Relaxed point defects in Cd2Sn2Sb3As (C2)

Each is one defect in a periodic cell, named by the atoms that it adds and removes. Nearby atoms may have rearranged, and its site needn't be the most stable one. Unless it was free, the lattice is the bulk crystal's, which may come from another functional.

One interstitial Zn atom (As6Cd12Sb18Sn12Zn, charge -2), loosely relaxed in r2SCAN+rVV10:
49
Lattice="-4.2058 9.6703 -5.7448 4.2058 9.6703 5.7448 5.7251 0 -11.4733" pbc="T T T"
Sb 3.078 11.199 -13.012
Sb 2.89 4.973 -12.891
Cd 0.985 9.492 -12.336
Sb 5.54 14.624 -11.52
Sb 5.312 7.941 -11.429
Cd 3.492 12.773 -10.745
Cd 3.399 6.136 -10.314
Sb 1.359 8.014 -9.991
Sn 6.255 9.703 -9.436
Sn 6.557 3.359 -9.275
Sn 6.205 16.269 -9.317
As 4.259 11.266 -8.684
As 4.191 17.829 -8.655
As 4.446 4.688 -8.432
Sn 2.206 9.777 -7.972
Sn 2.119 16.324 -7.915
Sn 2.417 3.248 -7.561
Sb 0.184 5.093 -7.275
Sb 6.959 8.246 -7.138
Sb 0.063 11.357 -7.066
Cd 5.105 12.745 -6.693
Cd 4.91 6.452 -6.502
Cd -2.105 9.665 -6.452
Sb 3.199 14.811 -5.794
Sb 2.797 8.167 -5.721
Sb 3.027 1.365 -5.548
Cd 1.039 13.139 -5.166
Cd 7.941 9.75 -4.981
Cd 0.694 6.474 -4.858
Sb -1.209 14.653 -4.366
Sb 5.647 4.888 -4.28
Sb -1.471 8.109 -4.242
Sb 5.827 11.481 -4.212
Sn 3.565 9.886 -3.599
Zn 3.705 13.165 -3.556
Sn 3.469 3.266 -3.507
Sn 3.089 16.524 -3.394
As 1.727 11.695 -3.033
As 1.419 4.832 -2.901
As 1.07 18.156 -2.834
Sn -0.682 3.387 -2.267
Sn -0.252 9.743 -2.216
Sn -0.752 16.394 -2.181
Sb 3.993 8.11 -1.438
Cd 2.124 13.226 -0.816
Cd 1.802 6.398 -0.745
Sb 0.064 1.814 -0.034
Cd 4.751 9.793 0.672
Sb 2.626 11.473 1.309

One interstitial Zn atom (As12Cd24Sb36Sn24Zn, charge +2), relaxed in r2SCAN+rVV10:
97
Lattice="-1.3432 9.6703 -11.4815 14.1366 -6.4469 0.0163 -8.4115 -6.4469 -11.4896" pbc="T T T"
Sb -6.919 1.725 -21.567
Sb 0.185 -1.614 -21.445
As -4.157 -1.539 -20.112
As 3 -4.836 -20.047
Sn -6.133 3.363 -19.419
Sn 0.851 0.058 -19.247
Sb 5.803 -1.561 -18.571
Sb -1.335 1.692 -18.594
Cd 3.658 -3.264 -18.039
Cd -3.463 -0.039 -18.05
Sb -5.525 1.703 -17.224
Sb 1.595 -1.592 -17.107
Cd -0.572 -3.249 -16.399
Cd -7.613 -0.005 -16.442
Cd 6.525 0.005 -16.36
Cd -0.562 3.206 -16.371
Sb 4.369 1.707 -15.861
Sb 4.383 -4.77 -15.786
Sb -2.67 -1.521 -15.823
Sb -2.7 4.916 -15.829
Sn 2.064 -6.203 -15.102
Sn -4.853 -3.101 -15.054
Sn 2.194 0.16 -14.976
Sn -4.899 3.371 -15.028
As -6.875 -1.533 -14.409
As 0.013 -4.774 -14.314
As 7.174 -1.572 -14.337
As 0.115 1.652 -14.346
Sn 5.206 -9.485 -13.814
Sn 5.118 -3.081 -13.655
Sn -1.94 0.14 -13.674
Sn 5.108 3.386 -13.707
Sn -1.949 6.569 -13.687
Sn -2.008 -6.348 -13.637
Sb 2.978 -7.933 -13.018
Sb -4.223 -4.757 -12.864
Sb 2.916 -1.537 -12.857
Sb -4.146 1.696 -12.9
Sb 9.975 1.675 -12.914
Sb 2.899 4.919 -12.891
Cd 0.852 -9.699 -12.276
Cd -6.357 -6.501 -12.339
Cd 7.864 -6.463 -12.317
Cd 0.772 -3.23 -12.299
Cd 7.829 -0.017 -12.296
Cd 0.765 3.208 -12.311
Sb 5.625 -11.066 -11.453
Sb -1.263 -8.007 -11.463
Sb 5.811 -4.739 -11.469
Sb -1.314 -1.521 -11.479
Sb 5.721 1.69 -11.525
Sb -1.321 4.913 -11.49
Zn 3.512 -9.424 -10.757
Cd 3.672 -6.365 -10.718
Cd -3.386 -3.246 -10.665
Cd -3.415 3.212 -10.669
Cd 3.64 6.47 -10.687
Cd 3.649 -0.016 -10.631
Cd 10.686 3.056 -10.616
Sb 1.509 -4.756 -10.066
Sb -5.491 -1.496 -10.086
Sb 8.59 -1.532 -10.078
Sb 1.515 1.693 -10.08
Sn -0.684 -6.316 -9.275
Sn 6.388 -3.066 -9.262
Sn -0.696 0.155 -9.288
Sn 6.255 3.346 -9.308
Sn -0.675 6.564 -9.298
Sn 6.502 -9.519 -9.211
As 4.272 -8.124 -8.656
As -2.741 -4.795 -8.621
As 4.327 -1.564 -8.599
As -2.751 1.676 -8.618
Sn 9.347 -6.289 -7.909
Sn 2.262 -3.068 -7.939
Sn 9.306 0.136 -7.939
Sn 2.233 3.352 -7.931
Sb 0.037 -1.541 -7.17
Sb 7.115 1.719 -7.169
Sb 7.117 -4.763 -7.136
Sb 0.038 4.91 -7.148
Cd 4.927 -6.395 -6.584
Cd -2.101 -3.235 -6.575
Cd 12.026 -3.212 -6.565
Cd 4.991 -0.002 -6.571
Sb 9.959 -7.969 -5.721
Sb 2.841 -4.734 -5.735
Sb 9.911 -1.53 -5.732
Sb 2.898 1.687 -5.748
Cd 0.813 -0.033 -4.953
Cd 7.84 -3.258 -4.875
Sb -1.327 1.67 -4.391
Sb 5.722 -1.526 -4.334
Sn 10.595 -6.288 -3.542
Sn 3.516 -3.073 -3.543
As 1.429 -1.577 -2.9
As 8.551 -4.783 -2.829

One interstitial Zn atom (As12Cd24Sb36Sn24Zn, charge +1, atomic moments summing to 0.5 μB), relaxed in r2SCAN+rVV10:
97
Lattice="-1.3432 9.6703 -11.4815 14.1366 -6.4469 0.0163 -8.4115 -6.4469 -11.4896" pbc="T T T"
Sb -6.912 1.709 -21.552
Sb 0.134 -1.539 -21.507
As 2.954 -4.795 -20.081
As -4.151 -1.564 -20.087
Sn -6.143 3.362 -19.411
Sn 0.836 0.108 -19.299
Sb 5.791 -1.557 -18.564
Sb -1.352 1.717 -18.593
Cd 3.617 -3.237 -18.058
Cd -3.467 -0.027 -18.047
Sb -5.525 1.703 -17.213
Sb 1.545 -1.559 -17.149
Cd -0.592 -3.234 -16.388
Cd -7.627 0.007 -16.423
Cd 6.516 0.002 -16.354
Cd -0.569 3.228 -16.368
Sb 4.387 -4.724 -15.817
Sb -2.697 -1.513 -15.812
Sb 4.365 1.696 -15.813
Sb -2.706 4.933 -15.812
Sn 2.125 -6.226 -15.091
Sn -4.895 -3.074 -15.037
Sn 2.163 0.156 -14.989
Sn -4.906 3.378 -15.021
As -6.941 -1.536 -14.386
As 0.059 -4.772 -14.341
As 7.169 -1.564 -14.323
As 0.095 1.662 -14.342
Sn 5.138 -9.496 -13.745
Sn -1.983 -6.309 -13.663
Sn 5.101 -3.068 -13.66
Sn -1.959 0.146 -13.666
Sn 5.094 3.377 -13.669
Sn -1.967 6.594 -13.667
Sb 2.896 -7.944 -12.932
Sb -4.189 -4.738 -12.879
Sb 2.892 -1.532 -12.861
Sb -4.164 1.703 -12.887
Sb 9.955 1.701 -12.883
Sb 2.884 4.919 -12.873
Cd 0.738 -9.677 -12.308
Cd -6.294 -6.486 -12.328
Cd 7.836 -6.45 -12.311
Cd 0.753 -3.236 -12.303
Cd 7.815 -0.003 -12.287
Cd 0.748 3.213 -12.298
Sb 5.74 -11.138 -11.458
Sb -1.34 -7.973 -11.464
Sb 5.767 -4.737 -11.468
Sb -1.322 -1.52 -11.472
Sb 5.712 1.691 -11.483
Sb -1.334 4.926 -11.475
Zn 3.574 -9.477 -10.725
Cd 3.656 -6.392 -10.652
Cd -3.406 -3.232 -10.655
Cd -3.429 3.224 -10.658
Cd 3.626 -0.01 -10.636
Cd 10.695 3.177 -10.64
Cd 3.628 6.44 -10.648
Sb 1.497 -4.746 -10.059
Sb -5.516 -1.488 -10.083
Sb 8.57 -1.523 -10.068
Sb 1.5 1.701 -10.065
Sn -0.706 -6.3 -9.278
Sn 6.364 -3.064 -9.265
Sn -0.705 0.152 -9.278
Sn 6.284 3.328 -9.253
Sn -0.706 6.596 -9.284
Sn 6.481 -9.52 -9.203
As 4.296 -8.07 -8.589
As -2.759 -4.781 -8.61
As 4.296 -1.564 -8.601
As -2.761 1.673 -8.618
Sn 9.329 -6.282 -7.907
Sn 2.239 -3.072 -7.921
Sn 9.287 0.152 -7.933
Sn 2.21 3.371 -7.918
Sb 7.105 -4.747 -7.134
Sb 0.027 -1.526 -7.143
Sb 7.077 1.681 -7.114
Sb 0.013 4.931 -7.137
Cd -2.11 -3.228 -6.567
Cd 12.015 -3.214 -6.567
Cd 4.938 -0.022 -6.551
Cd 4.96 -6.423 -6.54
Sb 9.942 -7.964 -5.72
Sb 2.856 -4.736 -5.724
Sb 9.921 -1.513 -5.744
Sb 2.869 1.704 -5.733
Cd 7.838 -3.226 -4.898
Cd 0.782 -0.007 -4.921
Sb -1.364 1.693 -4.372
Sb 5.704 -1.524 -4.319
Sn 10.568 -6.288 -3.533
Sn 3.503 -3.073 -3.527
As 8.506 -4.785 -2.859
As 1.426 -1.566 -2.882

One interstitial Al atom (AlAs6Cd12Sb18Sn12, charge +3), relaxed in r2SCAN+rVV10:
49
Lattice="-4.2058 9.6703 -5.7448 4.2058 9.6703 5.7448 5.7251 0 -11.4733" pbc="T T T"
Sb 2.919 11.432 -12.848
Cd 0.836 9.643 -12.48
Sb 5.691 1.661 -11.492
Sb 5.711 8.151 -11.469
Cd 3.689 6.35 -10.775
Cd 3.673 12.971 -10.639
Sb 1.471 8.15 -10.01
Sn 6.453 3.332 -9.349
Sn 6.355 9.865 -9.337
Sn 6.373 16.275 -9.307
As 4.206 4.719 -8.611
As 4.315 11.371 -8.639
As 4.272 17.69 -8.622
Al 2.391 6.454 -8.029
Sn 2.221 3.066 -7.913
Sn 2.196 9.985 -7.939
Sn 2.179 16.253 -7.934
Sb 0.222 5.005 -7.203
Sb 7.01 8.186 -7.183
Sb -0.025 11.46 -7.155
Sb 7.078 14.557 -7.213
Cd 4.901 6.468 -6.583
Cd -2.119 9.696 -6.649
Cd 4.933 12.905 -6.577
Sb 2.647 8.193 -5.765
Sb 2.816 14.551 -5.778
Sb 2.935 1.544 -5.652
Cd 7.868 9.571 -4.904
Cd 0.754 12.867 -4.859
Cd 0.603 6.424 -4.729
Sb 5.689 4.969 -4.379
Sb 5.718 11.289 -4.438
Sb -1.431 8.245 -4.348
Sn 3.51 3.397 -3.599
Sn 3.341 16.263 -3.618
Sn 3.541 9.797 -3.535
As 1.426 4.82 -2.856
As 1.467 11.291 -2.879
As 1.343 17.757 -2.858
Sn -0.635 3.338 -2.194
Sn -0.638 9.841 -2.174
Sn -0.717 16.265 -2.179
Sb 4.187 8.116 -1.407
Cd 2.043 6.418 -0.861
Cd 2.073 12.855 -0.833
Sb 0.056 14.617 -0.037
Cd 4.958 9.604 0.815
Sb 2.855 4.962 1.379
Sb 2.888 11.373 1.382

One interstitial Al atom (AlAs6Cd12Sb18Sn12, charge +2, atomic moments summing to 0.5 μB), loosely relaxed in r2SCAN+rVV10:
49
Lattice="-4.2058 9.6703 -5.7448 4.2058 9.6703 5.7448 5.7251 0 -11.4733" pbc="T T T"
Sb 2.88 4.902 -12.934
Sb 2.916 11.398 -12.872
Cd 0.798 9.659 -12.446
Cd 3.68 6.4 -10.754
Cd 3.656 12.938 -10.657
Sb 1.456 8.154 -10.048
Sn 6.409 3.308 -9.35
Sn 6.354 9.846 -9.31
Sn 6.367 16.28 -9.298
As 4.236 4.789 -8.593
As 4.321 11.373 -8.636
As 4.277 17.724 -8.628
Al 2.307 6.438 -7.996
Sn 2.233 9.942 -7.952
Sn 2.232 3.137 -7.918
Sn 2.191 16.271 -7.943
Sb 0.088 4.914 -7.204
Sb 7.05 8.165 -7.166
Sb 0.003 11.41 -7.151
Cd -2.098 9.648 -6.651
Cd 4.952 6.452 -6.551
Cd 4.947 12.902 -6.567
Sb 2.765 8.172 -5.777
Sb 2.82 14.562 -5.789
Sb 2.914 1.589 -5.663
Cd 7.872 9.608 -4.915
Cd 0.757 12.871 -4.877
Cd 0.666 6.415 -4.83
Sb -1.399 8.199 -4.353
Sb 5.71 11.304 -4.405
Sb 5.69 4.934 -4.346
Sn 3.497 3.385 -3.563
Sn 3.354 16.254 -3.615
Sn 3.492 9.829 -3.53
As 1.422 4.845 -2.872
As 1.436 11.331 -2.858
As 1.349 17.753 -2.889
Sn -0.632 3.351 -2.196
Sn -0.627 9.831 -2.191
Sn -0.701 16.255 -2.205
Sb 4.197 8.137 -1.413
Cd 2.07 6.419 -0.858
Cd 2.033 12.875 -0.803
Sb 0.002 1.646 -0.047
Sb 0.009 8.157 -0.004
Sb 0.008 14.633 -0.02
Cd 4.947 9.636 0.809
Sb 2.831 4.929 1.379
Sb 2.856 11.375 1.398

One interstitial Al atom (AlAs12Cd24Sb36Sn24, charge +1), relaxed in r2SCAN+rVV10:
97
Lattice="-1.3432 9.6703 -11.4815 14.1366 -6.4469 0.0163 -8.4115 -6.4469 -11.4896" pbc="T T T"
Sb -6.9 1.706 -21.568
Sb 0.144 -1.483 -21.547
As 2.951 -4.784 -20.126
As -4.132 -1.582 -20.096
Sn -6.25 3.398 -19.413
Sn 0.935 -0.052 -19.203
Sb -1.279 1.668 -18.72
Sb 5.679 -1.517 -18.602
Cd -3.448 0.005 -18.089
Cd 3.666 -3.362 -18.036
Sb -5.531 1.715 -17.252
Sb 1.607 -1.725 -17.027
Cd -0.642 -3.28 -16.376
Cd -7.578 -0.042 -16.432
Cd 6.496 0.012 -16.404
Cd -0.574 3.168 -16.448
Sb 4.405 -4.82 -15.771
Sb -2.727 -1.512 -15.84
Sb 4.319 1.671 -15.843
Sb -2.69 4.892 -15.828
Sn 2.132 -6.301 -15.018
Sn -4.908 -3.102 -15.049
Sn 2.167 0.102 -14.958
Sn -4.912 3.366 -15.041
As -6.987 -1.605 -14.383
As 7.175 -1.542 -14.378
As 0.102 1.636 -14.386
As 0.066 -4.813 -14.339
Sn 5.102 -9.57 -13.656
Sn 5.112 -3.039 -13.707
Sn -1.95 0.132 -13.691
Sn 5.047 3.335 -13.7
Sn -1.965 6.58 -13.69
Sn -1.964 -6.341 -13.646
Sb 2.89 -7.978 -12.859
Sb -4.177 -4.771 -12.903
Sb -4.153 1.688 -12.91
Sb 9.955 1.679 -12.887
Sb 2.88 4.928 -12.886
Sb 2.904 -1.551 -12.814
Cd 7.886 -6.512 -12.368
Cd -6.309 -6.485 -12.341
Cd 0.747 -3.258 -12.311
Cd 7.814 -0.025 -12.306
Cd 0.744 3.204 -12.346
Sb 5.751 -11.222 -11.466
Sb 5.931 -4.636 -11.535
Sb -1.337 -1.536 -11.49
Sb 5.727 1.694 -11.496
Sb -1.338 4.912 -11.498
Sb -1.291 -7.978 -11.422
Cd 3.863 -6.267 -10.754
Cd -3.499 -3.167 -10.724
Cd -3.442 3.217 -10.674
Cd 10.686 3.232 -10.676
Cd 3.648 0.005 -10.609
Cd 3.637 6.422 -10.641
Al 1.505 -8.012 -10.162
Sb 8.507 -7.952 -10.058
Sb 1.494 -4.8 -10.07
Sb 8.584 -1.508 -10.055
Sb 1.488 1.694 -10.098
Sn 6.309 -9.518 -9.277
Sn -0.714 0.142 -9.3
Sn 6.339 3.374 -9.306
Sn -0.703 6.595 -9.317
Sn -0.879 -6.163 -9.219
Sn 6.384 -3.043 -9.248
As 4.173 -8.053 -8.671
As -2.941 -4.652 -8.604
As 4.297 -1.574 -8.585
As -2.774 1.66 -8.632
Sn 9.304 -6.29 -7.933
Sn 2.241 -3.098 -7.931
Sn 9.315 0.162 -7.919
Sn 2.214 3.356 -7.948
Sb 7.053 -4.797 -7.158
Sb 0.023 -1.544 -7.17
Sb 7.088 1.7 -7.163
Sb 0.016 4.923 -7.166
Cd 4.893 -6.504 -6.62
Cd 12.016 -3.227 -6.577
Cd 4.955 0.001 -6.559
Cd -2.115 -3.222 -6.533
Sb 9.93 -7.971 -5.75
Sb 2.851 1.691 -5.754
Sb 2.86 -4.763 -5.736
Sb 9.93 -1.526 -5.731
Cd 7.8 -3.219 -4.985
Cd 0.759 -0.011 -4.94
Sb 12.751 -4.748 -4.336
Sb 5.696 -1.523 -4.322
Sn 10.572 -6.334 -3.556
Sn 3.487 -3.078 -3.552
As 8.445 -4.873 -3.002
As 1.421 -1.567 -2.897
Cd 9.115 -3.362 -1.01

One interstitial B atom (As6BCd12Sb18Sn12, charge +3), loosely relaxed in r2SCAN+rVV10:
49
Lattice="-4.2058 9.6703 -5.7448 4.2058 9.6703 5.7448 5.7251 0 -11.4733" pbc="T T T"
Sb 2.92 11.236 -12.672
Cd 0.634 9.659 -12.279
Sb 5.268 2.326 -11.271
B 4.103 4.168 -10.75
Cd 3.715 6.756 -10.735
Cd 3.758 12.941 -10.631
Sb 1.406 8.114 -10.081
Sn 6.342 9.84 -9.252
Sn 6.321 16.281 -9.055
Sn 6.549 3.391 -8.932
As 4.228 4.762 -8.8
As 4.267 11.321 -8.603
As 4.25 17.805 -8.587
Sn 2.064 3.291 -7.96
Sn 2.184 9.828 -7.973
Sn 2.2 16.246 -8.047
Sb 7.159 8.164 -7.16
Sb -0.063 11.383 -7.201
Sb 7.183 14.299 -7.018
Cd -1.9 9.374 -6.633
Cd 4.949 6.633 -6.487
Cd 4.829 12.708 -6.442
Sb 2.798 1.725 -5.761
Sb 2.742 8.153 -5.792
Sb 2.867 14.604 -5.84
Cd 0.69 6.436 -4.971
Cd 0.829 12.862 -5.019
Cd 7.871 9.641 -4.911
Sb 5.711 4.873 -4.455
Sb 5.613 11.184 -4.273
Sb -1.429 8.119 -4.223
Sb -1.266 14.536 -4.202
Sn 3.481 3.396 -3.611
Sn 3.438 16.192 -3.582
Sn 3.389 9.679 -3.5
As 1.419 11.324 -2.963
As 1.482 4.956 -2.923
As 1.403 17.757 -2.947
Sn -0.505 3.338 -2.474
Sn -0.594 9.858 -2.202
Sn -0.563 16.25 -2.092
Sb 4.177 7.989 -1.407
Sb 4.129 14.559 -1.416
Cd 2.02 12.812 -0.892
Cd 2.083 6.262 -0.711
Sb 0.17 8.216 -0.047
Sb 0.122 14.635 0.135
Cd 4.97 9.583 0.719
Sb 2.827 11.273 1.283

One interstitial B atom (As6BCd12Sb18Sn12, charge +1), loosely relaxed in r2SCAN+rVV10:
49
Lattice="-4.2058 9.6703 -5.7448 4.2058 9.6703 5.7448 5.7251 0 -11.4733" pbc="T T T"
Sb 2.759 11.312 -12.872
Sb 2.796 5.032 -12.745
Cd 0.381 9.859 -12.142
Sb 5.76 1.717 -11.39
Cd 3.638 12.99 -10.814
Cd 3.732 6.807 -10.618
Sb 1.369 8.233 -10.045
Sb 1.432 14.479 -9.924
Sn 6.374 9.73 -9.298
Sn 6.384 3.423 -9.24
Sn 6.23 16.325 -9.232
Sn 1.982 4.074 -9.049
As 4.253 11.234 -8.851
As 4.396 5.086 -8.714
As 4.259 17.905 -8.547
Sn 2.201 9.833 -7.917
Sn 2.32 16.252 -7.926
Sb 0.073 4.837 -7.142
Sb 6.989 8.018 -7.144
Sb 0.041 11.379 -7.042
Cd 5.009 12.214 -6.638
Cd -2.085 9.63 -6.458
Cd 4.853 6.301 -6.393
Sb 2.704 2.229 -6.043
Sb 2.825 8.141 -5.723
Sb 3.197 14.765 -5.584
B 5.427 14.231 -5.427
Cd 7.928 9.562 -5.033
Cd 0.81 6.347 -4.892
Cd 1.051 12.91 -4.925
Sb -1.364 8.035 -4.264
Sb -1.212 14.524 -4.29
Sb 5.72 11.114 -4.17
Sn 3.369 3.231 -3.514
Sn 3.423 9.659 -3.418
Sn 3.394 16.446 -3.243
As 1.324 17.987 -2.879
As 1.38 4.854 -2.786
As 1.48 11.337 -2.834
Sn -0.673 9.913 -2.269
Sn -0.628 16.333 -2.211
Sn -0.672 3.326 -2.097
Sb 4.305 8.062 -1.231
Cd 2.141 6.33 -0.748
Cd 2.103 12.824 -0.729
Sb 0.132 8.241 -0.155
Sb 0.064 14.675 -0.016
Cd 5.266 9.898 0.715
Sb 2.865 11.315 1.497

One interstitial B atom (As6BCd12Sb18Sn12, charge -1), loosely relaxed in r2SCAN+rVV10:
49
Lattice="-4.2058 9.6703 -5.7448 4.2058 9.6703 5.7448 5.7251 0 -11.4733" pbc="T T T"
Sb 2.882 11.413 -13.006
Cd 0.609 9.815 -12.648
Sb 3.516 4.422 -11.826
Sb 5.717 14.766 -11.41
Cd 3.336 7.026 -10.754
Cd 3.734 12.906 -10.789
Sb 1.155 8.546 -10.141
Sb 1.543 14.51 -10.022
B 4.592 4.253 -9.883
Sn 6.549 3.188 -9.621
Sn 6.372 9.796 -9.332
Sn 6.248 15.895 -8.795
As 4.281 17.749 -8.783
As 4.377 11.387 -8.684
As 3.694 5.392 -8.537
Sn 2.207 16.371 -7.996
Sn 1.921 3.534 -7.928
Sn 2.294 9.915 -7.919
Sb 7.053 8.125 -7.177
Sb 0.027 11.322 -7.099
Cd -1.795 9.181 -6.62
Cd 5.156 12.823 -6.589
Cd 4.992 6.348 -6.47
Sb 2.802 1.813 -5.869
Sb 3.094 14.634 -5.939
Sb 2.893 8.162 -5.76
Cd 0.993 12.984 -5.053
Cd 7.922 9.75 -5.025
Cd 0.759 6.479 -4.949
Sb -1.22 14.562 -4.394
Sb 5.673 11.329 -4.262
Sb -1.525 7.867 -4.164
Sn 3.466 16.258 -3.659
Sn 3.515 3.301 -3.555
Sn 3.446 9.789 -3.515
As 1.467 4.826 -2.953
As 1.398 11.358 -2.976
As 1.395 17.737 -3.034
Sn -0.663 9.822 -2.349
Sn -0.648 16.265 -2.223
Sn -0.418 3.184 -2.123
Sb 4.132 8.102 -1.372
Sb 3.917 14.672 -1.387
Cd 1.998 6.329 -0.833
Cd 1.816 12.864 -0.846
Sb 0.373 1.3 -0.187
Sb -0.003 8.219 -0.108
Cd 4.944 9.754 0.758
Sb 2.792 11.443 1.389

One interstitial B atom (As6BCd12Sb18Sn12, charge -3), relaxed in r2SCAN+rVV10:
49
Lattice="-4.2058 9.6703 -5.7448 4.2058 9.6703 5.7448 5.7251 0 -11.4733" pbc="T T T"
Sb 2.773 11.305 -13.116
Sb 2.888 4.946 -12.97
Cd 0.473 9.78 -12.262
Sb 5.63 14.677 -11.515
Sb 5.296 7.61 -11.111
Cd 3.445 12.913 -10.933
Cd 2.527 5.584 -10.184
Sb 1.319 8.143 -10.057
Sn 6.763 3.648 -9.392
Sn 6.312 9.645 -9.36
Sn 6.238 16.374 -9.306
As 4.986 5.556 -8.983
As 4.195 11.186 -8.982
As 4.122 17.814 -8.587
Sn 3.318 3.14 -8.513
Sn 2.193 9.803 -7.96
Sn 2.302 16.042 -7.604
Sb 0.108 11.513 -7.11
Cd 5.092 12.653 -7.077
Sb 7.183 8.479 -6.939
Cd 5.145 6.593 -6.527
Cd -2.044 9.811 -6.435
Sb 2.599 1.939 -5.861
Sb 2.819 8.096 -5.795
Sb 3.612 14.283 -5.177
Cd 0.756 6.264 -5.091
Cd 1.188 12.892 -4.847
Cd 7.835 10.101 -4.615
Sb 5.267 11.456 -4.432
Sb -0.894 14.788 -4.433
Sb 5.677 5.007 -4.28
Sb -1.339 8.08 -4.337
Sn 3.494 3.371 -3.616
Sn 3.272 9.723 -3.512
B 5.245 13.577 -3.523
Sn 3.278 16.434 -3.285
As 1.465 4.918 -2.904
As 1.233 11.187 -2.809
As 1.319 18.087 -2.816
Sn -0.609 3.401 -2.297
Sn -0.664 16.483 -2.152
Sn -0.688 9.554 -1.948
Sb 4.278 14.347 -1.596
Sb 4.177 8.044 -1.463
Cd 1.967 12.923 -0.911
Cd 1.914 6.494 -0.761
Sb 0.08 1.937 0.028
Cd 4.84 9.705 0.697
Sb 2.68 11.38 1.35

One interstitial B atom (As6BCd12Sb18Sn12, charge -2, atomic moments summing to 0.5 μB), loosely relaxed in r2SCAN+rVV10:
49
Lattice="-4.2058 9.6703 -5.7448 4.2058 9.6703 5.7448 5.7251 0 -11.4733" pbc="T T T"
Sb 2.877 11.403 -13.019
Cd 0.601 9.801 -12.652
Sb 3.561 4.462 -11.856
Sb 5.676 14.752 -11.39
Cd 3.274 7.046 -10.769
Cd 3.694 12.888 -10.78
Sb 1.102 8.562 -10.131
Sb 1.518 14.523 -10.045
B 4.631 4.26 -9.918
Sn 6.526 3.168 -9.642
Sn 6.371 9.799 -9.342
Sn 6.241 15.895 -8.778
As 4.258 17.743 -8.795
As 4.377 11.386 -8.673
As 3.7 5.396 -8.591
Sn 2.203 16.343 -7.984
Sn 1.943 3.583 -7.86
Sn 2.281 9.923 -7.921
Sb 7.055 8.135 -7.178
Sb 0.019 11.322 -7.062
Cd -1.794 9.156 -6.633
Cd 5.273 12.849 -6.642
Cd 4.968 6.364 -6.513
Sb 3.116 14.572 -5.962
Sb 2.804 1.8 -5.832
Sb 2.89 8.176 -5.754
Cd 7.901 9.784 -5.022
Cd 1.016 12.968 -5.016
Cd 0.753 6.497 -4.943
Sb -1.208 14.535 -4.388
Sb 5.691 11.403 -4.233
Sb -1.534 7.883 -4.148
Sn 3.458 16.221 -3.689
Sn 3.523 3.29 -3.534
Sn 3.496 9.806 -3.519
As 1.487 4.835 -2.955
As 1.39 17.697 -3.034
As 1.421 11.343 -2.948
Sn -0.649 9.822 -2.32
Sn -0.409 3.202 -2.154
Sn -0.662 16.24 -2.218
Sb 4.138 8.097 -1.37
Sb 3.889 14.696 -1.377
Cd 2.004 6.324 -0.813
Cd 1.801 12.885 -0.835
Sb 0.37 1.288 -0.228
Sb -0.023 8.191 -0.092
Cd 4.959 9.735 0.775
Sb 2.801 11.436 1.37

One interstitial B atom (As6BCd12Sb18Sn12, atomic moments summing to 0.5 μB), loosely relaxed in r2SCAN+rVV10:
49
Lattice="-4.2058 9.6703 -5.7448 4.2058 9.6703 5.7448 5.7251 0 -11.4733" pbc="T T T"
Sb 2.755 11.31 -12.791
Sb 2.821 5.212 -12.7
Cd 0.397 9.769 -12.157
Sb 5.72 1.765 -11.442
Cd 3.663 12.961 -10.682
Cd 3.926 6.835 -10.62
Sb 1.458 8.188 -10.059
Sb 1.414 14.482 -9.948
Sn 6.381 9.792 -9.308
Sn 6.247 16.325 -9.26
Sn 6.325 3.386 -9.198
Sn 1.895 4.145 -9.238
As 4.34 5.061 -8.704
As 4.333 11.301 -8.621
As 4.262 17.901 -8.628
Sn 2.293 16.285 -7.965
Sn 2.206 9.852 -7.942
Sb 0.086 4.878 -7.196
Sb 6.99 8.039 -7.18
Sb 0.024 11.393 -7.093
Cd -2.121 9.668 -6.5
Cd 4.852 6.332 -6.41
Cd 5.203 11.826 -6.214
Sb 2.688 2.131 -6.098
Sb 2.841 8.191 -5.722
Sb 3.175 14.758 -5.675
B 5.365 14.107 -5.647
Cd 7.861 9.645 -5.084
Cd 1.048 12.951 -5.001
Cd 0.794 6.416 -4.93
Sb -1.387 8.095 -4.298
Sb -1.263 14.472 -4.254
Sn 3.33 3.23 -3.569
Sb 5.903 11.009 -3.524
Sn 3.392 9.696 -3.39
Sn 3.396 16.441 -3.346
As 1.437 11.38 -2.888
As 1.321 17.967 -2.897
As 1.336 4.863 -2.844
Sn -0.693 9.937 -2.268
Sn -0.629 16.311 -2.209
Sn -0.778 3.43 -2.114
Sb 4.232 8.005 -1.248
Cd 2.129 6.216 -0.756
Cd 2.136 12.839 -0.782
Sb 0.261 8.311 -0.177
Sb 0.064 14.646 -0.015
Cd 5.201 9.85 0.688
Sb 2.875 11.36 1.491

One interstitial B atom (As6BCd12Sb18Sn12, charge +2, atomic moments summing to 0.5 μB), loosely relaxed in r2SCAN+rVV10:
49
Lattice="-4.2058 9.6703 -5.7448 4.2058 9.6703 5.7448 5.7251 0 -11.4733" pbc="T T T"
Sb 2.961 11.204 -12.614
Cd 0.656 9.621 -12.294
Sb 5.307 2.344 -11.254
B 4.089 4.159 -10.734
Cd 3.737 6.689 -10.744
Cd 3.743 12.99 -10.617
Sb 1.431 8.081 -10.08
Sn 6.328 9.832 -9.253
Sn 6.339 16.266 -9.015
Sn 6.612 3.312 -8.924
As 4.283 4.698 -8.768
As 4.239 11.314 -8.623
As 4.254 17.83 -8.643
Sn 2.198 16.292 -8.072
Sn 2.168 9.817 -7.972
Sn 2.13 3.299 -7.904
Sb -0.056 11.413 -7.184
Sb 7.131 8.161 -7.145
Sb 7.129 14.224 -6.959
Cd -1.918 9.426 -6.662
Cd 4.916 6.551 -6.626
Cd 4.754 12.695 -6.453
Sb 2.841 14.634 -5.858
Sb 2.787 8.159 -5.791
Sb 2.801 1.664 -5.729
Cd 0.667 6.516 -4.992
Cd 7.891 9.709 -4.954
Cd 0.826 12.891 -4.985
Sb 5.675 4.901 -4.467
Sb 5.638 11.25 -4.264
Sb -1.475 8.172 -4.247
Sb -1.274 14.563 -4.187
Sn 3.465 3.392 -3.619
Sn 3.455 16.167 -3.575
Sn 3.432 9.715 -3.512
As 1.448 4.959 -2.973
As 1.421 17.746 -2.951
As 1.442 11.337 -2.947
Sn -0.527 3.345 -2.459
Sn -0.568 9.849 -2.2
Sn -0.569 16.275 -2.09
Sb 4.146 7.985 -1.422
Sb 4.154 14.55 -1.397
Cd 2.017 12.836 -0.865
Cd 2.061 6.218 -0.739
Sb 0.176 8.191 -0.046
Sb 0.119 14.666 0.14
Cd 4.942 9.559 0.721
Sb 2.817 11.269 1.296
